Relaxed surfaces of Mn8Sn5 (Pnma)

Miller indices refer to the conventional cell with roughly a = 7.5 Å, b = 5.5 Å, c = 21.5 Å. A slab's termination, or an adsorbate's site, needn't be the most stable one. Unless it was free, the lattice is the bulk crystal's, which may come from another functional.

A (001) slab (32 Mn and 20 Sn atoms, net moment 0.3 μB), relaxed in r2SCAN with the first 31 atoms held:
52
Lattice="5.5976 0 0 0 7.7032 0 0 0 35.075" pbc="T T F"
Mn 0.009 0.115 12.003
Mn 2.79 0.115 12.003
Sn 1.399 2.745 12.028
Mn 4.198 2.633 12.051
Sn 4.198 5.352 12.453
Sn 1.399 6.092 13.912
Sn 4.198 1.028 14.322
Mn 1.399 1.127 14.295
Mn 0.004 3.625 14.318
Mn 2.795 3.625 14.318
Sn 4.198 4.88 16.398
Mn 1.399 4.979 16.425
Mn 0.004 7.477 16.402
Mn 2.795 7.477 16.402
Sn 1.399 2.24 16.808
Sn 4.198 1.501 18.267
Mn 0.009 3.967 18.717
Mn 2.79 3.967 18.717
Mn 4.198 6.485 18.669
Sn 1.399 6.597 18.692
Sn 1.399 2.441 20.703
Mn 4.198 2.542 20.784
Mn 0 0 20.923
Mn 2.799 0 20.923
Mn 1.399 5.161 21.063
Sn 4.198 5.262 21.143
Mn 2.807 3.736 23.129
Mn 5.589 3.736 23.129
Sn 4.198 1.106 23.155
Mn 1.399 1.218 23.178
Sn 1.399 6.203 23.58
Sn 1.399 2.36 7.324
Sn 4.198 5.046 7.352
Mn 1.399 5.053 7.419
Mn 0.045 7.47 7.785
Mn 2.753 7.47 7.785
Sn 4.198 1.416 9.547
Mn 2.805 3.822 9.66
Mn 5.592 3.822 9.66
Mn 1.399 1.215 9.757
Mn 4.198 6.332 9.906
Sn 1.399 6.204 10.12
Sn 4.198 5.513 24.971
Mn 4.198 2.776 25.339
Mn 0.007 0.228 25.496
Mn 2.792 0.228 25.496
Sn 1.399 2.756 25.484
Mn 2.84 4.213 27.329
Mn 5.556 4.213 27.329
Sn 1.399 6.61 27.637
Mn 4.198 6.64 27.622
Sn 4.198 1.648 27.793

A (001) slab (32 Mn and 20 Sn atoms), relaxed in r2SCAN with the first 31 atoms held:
52
Lattice="5.5976 0 0 0 7.7032 0 0 0 34.5476" pbc="T T F"
Sn 1.399 6.092 11.475
Sn 4.198 1.028 11.886
Mn 1.399 1.127 11.859
Mn 0.004 3.625 11.881
Mn 2.795 3.625 11.881
Sn 4.198 4.88 13.961
Mn 1.399 4.979 13.988
Mn 0.004 7.477 13.965
Mn 2.795 7.477 13.965
Sn 1.399 2.24 14.371
Sn 4.198 1.501 15.83
Mn 4.198 6.485 16.232
Mn 0.009 3.967 16.281
Mn 2.79 3.967 16.281
Sn 1.399 6.597 16.255
Sn 1.399 2.441 18.267
Mn 4.198 2.542 18.347
Mn 0 0 18.487
Mn 2.799 0 18.487
Mn 1.399 5.161 18.627
Sn 4.198 5.262 18.707
Sn 4.198 1.106 20.719
Mn 1.399 1.218 20.741
Mn 2.807 3.736 20.693
Mn 5.589 3.736 20.693
Sn 1.399 6.203 21.143
Sn 4.198 5.463 22.602
Mn 2.803 0.227 23.008
Mn 5.593 0.227 23.008
Mn 4.198 2.725 22.986
Sn 1.399 2.823 23.013
Sn 4.198 1.605 7.037
Mn 1.399 1.403 7.156
Sn 1.399 6.355 7.301
Mn 4.198 6.518 7.365
Mn 2.823 4.023 7.653
Mn 5.574 4.023 7.653
Mn 0.009 0.123 9.487
Mn 2.789 0.123 9.487
Mn 4.198 2.627 9.636
Sn 1.399 2.734 9.652
Sn 4.198 5.398 10.011
Sn 1.399 6.575 25.016
Mn 4.198 6.58 25.052
Mn 2.802 4.072 25.182
Mn 5.594 4.072 25.182
Sn 4.198 1.654 25.585
Sn 1.399 2.323 27.093
Mn 0.023 7.56 27.272
Mn 2.776 7.56 27.272
Sn 4.198 5.109 27.534
Mn 1.399 5.098 27.552
